Relaxed surfaces of MnPt4 (Cmmm)

Miller indices refer to the conventional cell with roughly a = 3.9 Å, b = 19.6 Å, c = 3.9 Å. A slab's termination, or an adsorbate's site, needn't be the most stable one. Unless it was free, the lattice is the bulk crystal's, which may come from another functional.

A (151) slab (10 Mn and 40 Pt atoms, net moment 49.7 μB), relaxed in r2SCAN:
50
Lattice="5.532 0 0 1.3699 12.0192 0 0 0 23.3978" pbc="T T F"
Mn 1.363 0.737 7.129
Mn 4.113 5.579 7.122
Pt 4.121 0.729 7.196
Pt 2.722 3.162 7.189
Pt 5.52 3.153 7.176
Pt 1.324 5.525 7.174
Pt 5.493 7.934 7.195
Pt 1.331 10.386 7.206
Pt 4.14 10.365 7.206
Pt 2.724 7.988 7.251
Pt 2.758 1.569 9.443
Pt 5.52 1.576 9.442
Mn 1.369 3.986 9.382
Pt 4.137 3.962 9.431
Pt 2.756 6.33 9.41
Pt 2.736 11.216 9.449
Mn 5.506 11.191 9.42
Pt 5.514 6.389 9.467
Pt 1.362 8.814 9.533
Pt 4.127 8.836 9.521
Pt 5.527 4.75 11.629
Pt 0 0 11.699
Pt 2.766 0 11.699
Pt 1.389 2.38 11.66
Mn 4.148 2.393 11.687
Pt 2.759 4.795 11.662
Pt 4.143 7.224 11.736
Mn 2.754 9.626 11.711
Pt 5.512 9.639 11.738
Pt 1.375 7.27 11.769
Pt 4.165 0.803 13.949
Pt 2.775 3.183 13.877
Pt 5.54 3.206 13.865
Pt 1.388 5.631 13.931
Mn 1.396 0.828 13.978
Pt 4.146 5.69 13.988
Mn 5.533 8.033 14.016
Pt 2.765 8.057 13.967
Pt 1.382 10.443 13.955
Pt 4.144 10.45 13.955
Pt 4.178 4.031 16.147
Pt 5.57 1.633 16.192
Pt 2.761 1.654 16.192
Pt 1.409 4.085 16.203
Pt 5.578 6.494 16.223
Pt 1.382 8.866 16.222
Pt 4.18 8.857 16.208
Pt 2.78 11.29 16.202
Mn 2.789 6.44 16.276
Mn 5.539 11.282 16.269

A (010) slab (4 Mn and 16 Pt atoms, net moment 20.1 μB), relaxed in r2SCAN:
20
Lattice="3.908 0 0 0 3.9154 0 0 0 31.953" pbc="T T F"
Pt 0 0 7.218
Pt 1.954 1.958 7.213
Pt 1.954 0 9.121
Mn 0 1.958 9.067
Pt 0 0 11.054
Pt 1.954 1.958 11.066
Pt 1.954 0 13.004
Mn 0 1.958 13.029
Pt 1.954 1.958 14.932
Pt 0 0 14.983
Pt 1.954 0 16.97
Pt 0 1.958 17.021
Pt 0 0 18.949
Mn 1.954 1.958 18.924
Pt 1.954 0 20.899
Pt 0 1.958 20.887
Pt 0 0 22.832
Mn 1.954 1.958 22.886
Pt 1.954 0 24.735
Pt 0 1.958 24.74

A (131) slab (10 Mn and 40 Pt atoms, net moment 49.2 μB), relaxed in r2SCAN with the first 18 atoms held:
50
Lattice="5.532 0 0 -1.3909 10.6704 0 0 0 26.5148" pbc="T T F"
Pt 1.38 5.982 11.229
Pt 4.146 6.027 11.248
Pt 0 3.613 11.73
Pt 2.766 3.568 11.711
Mn 1.386 1.271 12.243
Pt 4.152 1.256 12.237
Pt 1.38 9.595 12.754
Pt 4.146 9.595 12.754
Mn 2.766 7.248 13.264
Pt 0 7.263 13.27
Pt 4.152 4.907 13.777
Pt 1.386 4.951 13.796
Pt 0.005 2.493 14.259
Pt 2.771 2.537 14.278
Pt 1.391 0.181 14.785
Mn 4.157 0.196 14.791
Pt 1.386 8.519 15.302
Pt 4.152 8.519 15.302
Mn 1.376 3.348 7.233
Pt 4.116 3.287 7.331
Pt -0.026 1.029 7.707
Pt 2.768 1.021 7.699
Mn 2.758 9.376 8.127
Pt -0.012 9.404 8.195
Pt 1.36 7.14 8.654
Pt 4.162 7.113 8.665
Pt 0.007 4.783 9.032
Pt 2.753 4.803 9.089
Pt 1.372 2.383 9.713
Mn 4.146 2.359 9.722
Pt 0.004 0.003 10.239
Pt 2.766 0.008 10.237
Mn -0.006 8.316 10.697
Pt 2.755 8.34 10.715
Mn 0.009 6.196 15.844
Pt 2.77 6.206 15.796
Pt 1.397 3.871 16.284
Pt 4.156 3.921 16.307
Pt 2.785 1.435 16.741
Pt 0.007 1.472 16.735
Pt 2.783 9.719 17.404
Mn 0.02 9.758 17.43
Pt 1.379 7.426 17.864
Pt 4.179 7.415 17.852
Mn 2.787 5.141 18.431
Pt 0.037 5.179 18.351
Pt 1.421 2.894 18.833
Pt 4.177 2.884 18.8
Pt 0.052 0.546 19.194
Pt 2.782 0.567 19.218

A (111) slab (8 Mn and 32 Pt atoms, net moment 39 μB), relaxed in r2SCAN:
40
Lattice="5.532 0 0 1.3804 9.9276 0 0 0 25.783" pbc="T T F"
Mn 5.532 8.051 7.292
Pt 2.755 8.064 7.375
Pt 1.402 5.961 8.32
Pt 4.14 5.98 8.294
Pt 1.394 9.862 8.779
Pt 4.133 9.86 8.784
Pt 2.76 3.859 9.332
Pt 5.531 3.923 9.356
Mn 2.768 7.76 9.949
Pt 5.528 7.762 9.965
Pt 4.154 1.723 10.264
Mn 1.386 1.757 10.273
Pt 1.382 5.696 11.076
Pt 4.15 5.677 11.092
Pt 1.382 9.549 11.527
Pt 4.162 9.549 11.529
Pt 5.534 3.4 12.009
Pt 2.775 3.469 12.022
Pt 2.76 7.434 12.686
Mn 5.536 7.411 12.696
Pt 1.402 1.338 13.097
Mn 4.158 1.361 13.087
Pt 1.387 5.303 13.761
Pt 4.16 5.372 13.774
Pt 4.161 9.15 14.256
Pt 1.38 9.151 14.254
Pt 2.78 3.076 14.707
Pt 5.544 3.095 14.691
Mn 2.776 7.015 15.51
Pt 5.54 7.049 15.519
Mn 1.394 1.011 15.834
Pt 4.166 1.01 15.818
Pt 4.163 4.848 16.427
Pt 1.402 4.913 16.451
Pt 1.409 8.839 16.999
Pt 4.149 8.837 17.005
Pt 2.76 2.811 17.463
Pt 5.554 2.791 17.489
Pt 1.407 0.708 18.408
Mn 4.162 0.721 18.491
